Relaxed structures from a DFT study of ethylene glycol adsorbed on bare Cu(111)

They can include metastable forms and reference structures, such as a clean host or a free molecule. Learned potentials proposed many of the starting structures, and made any amorphous part.

A slab (C2Cu64H6O2), relaxed in r2SCAN+rVV10 with the first 32 atoms held:
74
Lattice="10.07 0 0 -5.035 8.7209 0 0 0 27" pbc="T T F"
Cu 0 1.454 5
Cu 2.518 1.454 5
Cu 5.035 1.454 5
Cu 7.553 1.454 5
Cu -1.259 3.634 5
Cu 1.259 3.634 5
Cu 3.776 3.634 5
Cu 6.294 3.634 5
Cu -2.518 5.814 5
Cu 0 5.814 5
Cu 2.518 5.814 5
Cu 5.035 5.814 5
Cu -3.776 7.994 5
Cu -1.259 7.994 5
Cu 1.259 7.994 5
Cu 3.776 7.994 5
Cu 1.259 0.727 7.056
Cu 3.776 0.727 7.056
Cu 6.294 0.727 7.056
Cu 8.811 0.727 7.056
Cu 0 2.907 7.056
Cu 2.518 2.907 7.056
Cu 5.035 2.907 7.056
Cu 7.553 2.907 7.056
Cu -1.259 5.087 7.056
Cu 1.259 5.087 7.056
Cu 3.776 5.087 7.056
Cu 6.294 5.087 7.056
Cu -2.518 7.267 7.056
Cu 0 7.267 7.056
Cu 2.518 7.267 7.056
Cu 5.035 7.267 7.056
Cu 2.482 0.023 9.092
Cu 5.01 0.013 9.121
Cu 7.502 0.015 9.118
Cu 10.035 0.022 9.089
Cu 1.223 2.203 9.093
Cu 3.735 2.202 9.088
Cu 6.258 2.203 9.09
Cu 8.777 2.202 9.089
Cu -0.036 4.379 9.095
Cu 2.479 4.379 9.091
Cu 4.998 4.379 9.096
Cu 7.517 4.381 9.101
Cu -1.295 6.562 9.098
Cu 1.221 6.578 9.124
Cu 3.74 6.56 9.091
Cu 6.258 6.562 9.096
Cu -0.045 1.484 11.122
Cu 2.468 1.482 11.125
Cu 4.979 1.507 11.097
Cu 7.513 1.503 11.107
Cu -1.304 3.656 11.14
Cu 1.213 3.657 11.133
Cu 3.727 3.661 11.131
Cu 6.246 3.663 11.136
Cu -2.567 5.838 11.131
Cu -0.056 5.822 11.117
Cu 2.481 5.821 11.111
Cu 4.993 5.836 11.125
Cu -3.821 8.023 11.127
Cu -1.325 8.019 11.118
Cu 3.751 8.016 11.104
Cu 1.215 8.014 11.24
H 3.834 8.027 13.33
O 1.07 8.209 13.367
H 6.218 0.444 13.513
H 8.608 1.399 13.63
H 2.051 6.538 14.027
O 8.115 0.964 14.342
C 1.966 7.59 14.307
C 3.31 8.284 14.267
H 3.938 7.95 15.1
H 1.517 7.667 15.302

A slab (C2Cu64H6O2), relaxed in r2SCAN+rVV10 with the first 32 atoms held:
74
Lattice="10.07 0 0 -5.035 8.7209 0 0 0 27" pbc="T T F"
Cu 0 1.454 5
Cu 2.518 1.454 5
Cu 5.035 1.454 5
Cu 7.553 1.454 5
Cu -1.259 3.634 5
Cu 1.259 3.634 5
Cu 3.776 3.634 5
Cu 6.294 3.634 5
Cu -2.518 5.814 5
Cu 0 5.814 5
Cu 2.518 5.814 5
Cu 5.035 5.814 5
Cu -3.776 7.994 5
Cu -1.259 7.994 5
Cu 1.259 7.994 5
Cu 3.776 7.994 5
Cu 1.259 0.727 7.056
Cu 3.776 0.727 7.056
Cu 6.294 0.727 7.056
Cu 8.811 0.727 7.056
Cu 0 2.907 7.056
Cu 2.518 2.907 7.056
Cu 5.035 2.907 7.056
Cu 7.553 2.907 7.056
Cu -1.259 5.087 7.056
Cu 1.259 5.087 7.056
Cu 3.776 5.087 7.056
Cu 6.294 5.087 7.056
Cu -2.518 7.267 7.056
Cu 0 7.267 7.056
Cu 2.518 7.267 7.056
Cu 5.035 7.267 7.056
Cu 2.494 0.014 9.12
Cu 4.984 0.013 9.123
Cu 7.517 0.022 9.091
Cu 10.031 0.025 9.087
Cu 1.219 2.202 9.089
Cu 3.739 2.202 9.092
Cu 6.26 2.202 9.091
Cu 8.776 2.202 9.095
Cu -0.036 4.381 9.095
Cu 2.479 4.382 9.094
Cu 4.998 4.382 9.097
Cu 7.519 4.381 9.094
Cu -1.296 6.576 9.126
Cu 1.224 6.559 9.093
Cu 3.74 6.562 9.098
Cu 6.257 6.559 9.094
Cu -0.046 1.48 11.129
Cu 2.46 1.501 11.109
Cu 4.998 1.499 11.105
Cu 7.512 1.48 11.124
Cu -1.302 3.658 11.127
Cu 1.216 3.658 11.137
Cu 3.726 3.666 11.127
Cu 6.249 3.662 11.128
Cu -2.576 5.826 11.117
Cu -0.029 5.824 11.118
Cu 2.476 5.837 11.133
Cu 4.984 5.838 11.133
Cu -3.849 8.018 11.098
Cu 1.236 8.015 11.111
Cu 3.73 8.022 11.131
Cu -1.296 8.02 11.243
H 4.977 1.634 13.333
O -1.522 7.999 13.373
H -2.312 8.551 13.518
H 3.009 2.395 13.635
H 0.414 8.078 14.033
C 4.503 1.291 14.27
O 3.158 1.748 14.341
C -0.554 8.499 14.312
H 5.091 1.689 15.104
H -0.833 8.143 15.308

A slab (C2Cu64H6O2), relaxed in r2SCAN+rVV10 with the first 32 atoms held:
74
Lattice="10.07 0 0 -5.035 8.7209 0 0 0 27" pbc="T T F"
Cu 0 1.454 5
Cu 2.518 1.454 5
Cu 5.035 1.454 5
Cu 7.553 1.454 5
Cu -1.259 3.634 5
Cu 1.259 3.634 5
Cu 3.776 3.634 5
Cu 6.294 3.634 5
Cu -2.518 5.814 5
Cu 0 5.814 5
Cu 2.518 5.814 5
Cu 5.035 5.814 5
Cu -3.776 7.994 5
Cu -1.259 7.994 5
Cu 1.259 7.994 5
Cu 3.776 7.994 5
Cu 1.259 0.727 7.056
Cu 3.776 0.727 7.056
Cu 6.294 0.727 7.056
Cu 8.811 0.727 7.056
Cu 0 2.907 7.056
Cu 2.518 2.907 7.056
Cu 5.035 2.907 7.056
Cu 7.553 2.907 7.056
Cu -1.259 5.087 7.056
Cu 1.259 5.087 7.056
Cu 3.776 5.087 7.056
Cu 6.294 5.087 7.056
Cu -2.518 7.267 7.056
Cu 0 7.267 7.056
Cu 2.518 7.267 7.056
Cu 5.035 7.267 7.056
Cu 2.479 0.021 9.093
Cu 5.004 0.022 9.089
Cu 7.516 0.019 9.094
Cu 10.032 0.018 9.092
Cu 1.222 2.201 9.095
Cu 3.74 2.201 9.101
Cu 6.258 2.199 9.091
Cu 8.774 2.199 9.089
Cu -0.036 4.381 9.09
Cu 2.483 4.383 9.094
Cu 4.996 4.382 9.094
Cu 7.514 4.397 9.122
Cu -1.308 6.554 9.119
Cu 1.225 6.564 9.09
Cu 3.739 6.562 9.094
Cu 6.269 6.554 9.126
Cu -0.045 1.477 11.127
Cu 2.47 1.484 11.132
Cu 4.99 1.48 11.133
Cu 7.506 1.475 11.123
Cu -1.292 3.641 11.104
Cu 6.232 3.643 11.109
Cu 1.22 3.66 11.124
Cu 3.725 3.659 11.136
Cu -0.022 5.84 11.109
Cu 2.469 5.839 11.137
Cu 4.967 5.833 11.118
Cu -3.829 8.039 11.117
Cu -1.294 8.043 11.097
Cu 1.214 8.02 11.13
Cu 3.728 8.02 11.125
Cu -2.566 5.832 11.24
H -1.175 3.595 13.323
O -2.482 6.039 13.37
H -1.609 6.445 13.515
H 0.476 4.909 13.642
H 6.69 4.319 14.023
C -1.234 4.173 14.263
C -2.533 4.947 14.306
O -0.167 5.11 14.338
H -1.185 3.461 15.094
H -2.706 5.364 15.302

A slab (C2Cu64H6O2), relaxed in r2SCAN+rVV10 with the first 32 atoms held:
74
Lattice="10.07 0 0 -5.035 8.7209 0 0 0 27" pbc="T T F"
Cu 0 1.454 5
Cu 2.518 1.454 5
Cu 5.035 1.454 5
Cu 7.553 1.454 5
Cu -1.259 3.634 5
Cu 1.259 3.634 5
Cu 3.776 3.634 5
Cu 6.294 3.634 5
Cu -2.518 5.814 5
Cu 0 5.814 5
Cu 2.518 5.814 5
Cu 5.035 5.814 5
Cu -3.776 7.994 5
Cu -1.259 7.994 5
Cu 1.259 7.994 5
Cu 3.776 7.994 5
Cu 1.259 0.727 7.056
Cu 3.776 0.727 7.056
Cu 6.294 0.727 7.056
Cu 8.811 0.727 7.056
Cu 0 2.907 7.056
Cu 2.518 2.907 7.056
Cu 5.035 2.907 7.056
Cu 7.553 2.907 7.056
Cu -1.259 5.087 7.056
Cu 1.259 5.087 7.056
Cu 3.776 5.087 7.056
Cu 6.294 5.087 7.056
Cu -2.518 7.267 7.056
Cu 0 7.267 7.056
Cu 2.518 7.267 7.056
Cu 5.035 7.267 7.056
Cu 2.482 0.02 9.094
Cu 4.997 0.021 9.094
Cu 7.516 0.021 9.097
Cu 10.036 0.021 9.094
Cu 1.222 2.215 9.126
Cu 3.742 2.199 9.093
Cu 6.257 2.201 9.098
Cu 8.775 2.199 9.094
Cu -0.023 4.374 9.12
Cu 2.467 4.373 9.123
Cu 5 4.383 9.09
Cu 7.514 4.385 9.087
Cu -1.298 6.562 9.089
Cu 1.222 6.562 9.092
Cu 3.743 6.562 9.091
Cu 6.259 6.562 9.095
Cu -0.058 1.465 11.117
Cu 2.489 1.463 11.117
Cu 4.994 1.476 11.133
Cu 7.502 1.478 11.133
Cu -1.331 3.658 11.099
Cu 3.754 3.654 11.11
Cu 6.248 3.661 11.131
Cu -2.563 5.84 11.129
Cu 4.995 5.84 11.123
Cu -0.057 5.861 11.11
Cu 2.48 5.859 11.104
Cu -3.819 8.018 11.127
Cu -1.301 8.018 11.137
Cu 1.209 8.026 11.127
Cu 3.731 8.022 11.128
Cu 1.221 3.659 11.241
H 2.488 5.969 13.332
O 1.004 3.626 13.37
H 0.221 4.184 13.524
H 0.526 6.739 13.645
H 2.947 3.688 14.013
C 1.985 4.114 14.304
C 2.017 5.626 14.27
O 0.675 6.093 14.352
H 2.613 6.015 15.103
H 1.712 3.752 15.3

A slab (C2Cu64H6O2), relaxed in rev-vdW-DF2 with the first 32 atoms held:
74
Lattice="10.204 0 0 -5.102 8.8369 0 0 0 27.3591" pbc="T T F"
Cu 0 1.473 5.066
Cu 2.551 1.473 5.066
Cu 5.102 1.473 5.066
Cu 7.653 1.473 5.066
Cu -1.276 3.682 5.066
Cu 1.276 3.682 5.066
Cu 3.826 3.682 5.066
Cu 6.378 3.682 5.066
Cu -2.551 5.891 5.066
Cu 0 5.891 5.066
Cu 2.551 5.891 5.066
Cu 5.102 5.891 5.066
Cu -3.826 8.1 5.066
Cu -1.276 8.1 5.066
Cu 1.276 8.1 5.066
Cu 3.826 8.1 5.066
Cu 1.276 0.737 7.15
Cu 3.826 0.737 7.15
Cu 6.378 0.737 7.15
Cu 8.928 0.737 7.15
Cu 0 2.946 7.15
Cu 2.551 2.946 7.15
Cu 5.102 2.946 7.15
Cu 7.653 2.946 7.15
Cu -1.276 5.155 7.15
Cu 1.276 5.155 7.15
Cu 3.826 5.155 7.15
Cu 6.378 5.155 7.15
Cu -2.551 7.364 7.15
Cu 0 7.364 7.15
Cu 2.552 7.364 7.15
Cu 5.102 7.364 7.15
Cu 2.515 0.02 9.212
Cu 5.074 0.02 9.208
Cu 7.62 0.017 9.213
Cu 10.169 0.017 9.211
Cu 1.242 2.228 9.214
Cu 3.793 2.229 9.219
Cu 6.346 2.226 9.209
Cu 8.895 2.225 9.206
Cu -0.032 4.437 9.206
Cu 2.519 4.439 9.214
Cu 5.066 4.438 9.212
Cu 7.617 4.454 9.239
Cu -1.322 6.639 9.238
Cu 1.245 6.649 9.208
Cu 3.792 6.647 9.213
Cu 6.356 6.639 9.245
Cu -1.304 3.687 11.245
Cu -1.304 8.145 11.245
Cu -0.041 1.495 11.276
Cu 2.509 1.501 11.28
Cu 5.063 1.496 11.28
Cu 7.612 1.492 11.271
Cu 1.239 3.705 11.277
Cu 3.78 3.704 11.283
Cu 6.322 3.69 11.255
Cu -0.017 5.912 11.254
Cu 2.508 5.913 11.286
Cu 5.04 5.908 11.265
Cu -3.873 8.142 11.265
Cu 1.237 8.123 11.278
Cu 3.784 8.123 11.274
Cu -2.593 5.907 11.389
H -1.343 3.593 13.548
O -2.489 6.131 13.568
H -1.575 6.471 13.709
H 0.381 4.83 13.842
H 6.691 4.472 14.231
C -1.372 4.182 14.489
C -2.62 5.048 14.515
O -0.234 5.045 14.573
H -1.38 3.47 15.333
H -2.771 5.485 15.517

A slab (C2Cu64H6O2), relaxed in vdW-DF2 with the first 32 atoms held:
74
Lattice="10.6168 0 0 -5.3084 9.1944 0 0 0 28.4661" pbc="T T F"
Cu 0 1.533 5.271
Cu 2.655 1.533 5.271
Cu 5.308 1.533 5.271
Cu 7.963 1.533 5.271
Cu -1.327 3.831 5.271
Cu 1.327 3.831 5.271
Cu 3.981 3.831 5.271
Cu 6.636 3.831 5.271
Cu -2.655 6.13 5.271
Cu 0 6.13 5.271
Cu 2.655 6.13 5.271
Cu 5.308 6.13 5.271
Cu -3.981 8.428 5.271
Cu -1.327 8.428 5.271
Cu 1.327 8.428 5.271
Cu 3.981 8.428 5.271
Cu 1.327 0.766 7.439
Cu 3.981 0.766 7.439
Cu 6.636 0.766 7.439
Cu 9.289 0.766 7.439
Cu 0 3.065 7.439
Cu 2.655 3.065 7.439
Cu 5.308 3.065 7.439
Cu 7.963 3.065 7.439
Cu -1.327 5.363 7.439
Cu 1.327 5.363 7.439
Cu 3.981 5.363 7.439
Cu 6.636 5.363 7.439
Cu -2.655 7.662 7.439
Cu 0 7.662 7.439
Cu 2.655 7.662 7.439
Cu 5.308 7.662 7.439
Cu 2.629 0.014 9.583
Cu 5.29 0.014 9.578
Cu 7.939 0.011 9.586
Cu 10.591 0.011 9.581
Cu 1.303 2.312 9.586
Cu 3.957 2.312 9.59
Cu 6.613 2.309 9.579
Cu 9.265 2.307 9.575
Cu -0.021 4.611 9.577
Cu 2.631 4.611 9.587
Cu 5.282 4.611 9.582
Cu 7.936 4.628 9.612
Cu -1.365 6.901 9.614
Cu 1.306 6.912 9.579
Cu 3.956 6.911 9.583
Cu 6.623 6.902 9.617
Cu -0.025 1.545 11.743
Cu 5.286 1.546 11.743
Cu 7.939 1.542 11.737
Cu 2.628 1.551 11.745
Cu -1.338 3.823 11.702
Cu 1.306 3.845 11.746
Cu 3.951 3.843 11.748
Cu 6.595 3.827 11.719
Cu 0 6.141 11.719
Cu 5.26 6.137 11.727
Cu 1.306 8.441 11.743
Cu 3.955 8.442 11.741
Cu -4.013 8.463 11.725
Cu -1.339 8.464 11.711
Cu -2.683 6.134 11.847
Cu 2.628 6.143 11.75
O -2.64 6.374 14.203
H -1.42 3.884 14.276
H -1.78 6.798 14.381
H 6.966 4.726 14.91
H 0.354 4.992 14.875
C -1.526 4.422 15.224
C -2.771 5.303 15.197
O -0.376 5.294 15.439
H -1.601 3.693 16.038
H -2.941 5.762 16.175

The free adsorbate (C2H6O2), relaxed in rev-vdW-DF2:
10
C2H6O2
O 1.439 -0.907 0.376
C 0.348 -0.717 -0.518
C -0.717 0.178 0.08
O -0.093 1.451 0.309
H 1.713 -0.017 0.662
H -0.073 -1.712 -0.725
H 0.692 -0.279 -1.475
H -1.076 -0.256 1.03
H -1.568 0.273 -0.619
H -0.666 1.987 0.877

The free adsorbate (C2H6O2), relaxed in vdW-DF2:
10
C2H6O2
O 1.45 -0.934 0.386
C 0.345 -0.717 -0.523
C -0.73 0.174 0.085
O -0.111 1.478 0.31
H 1.767 -0.056 0.653
H -0.067 -1.704 -0.739
H 0.7 -0.272 -1.46
H -1.077 -0.249 1.033
H -1.576 0.268 -0.605
H -0.7 2.012 0.861
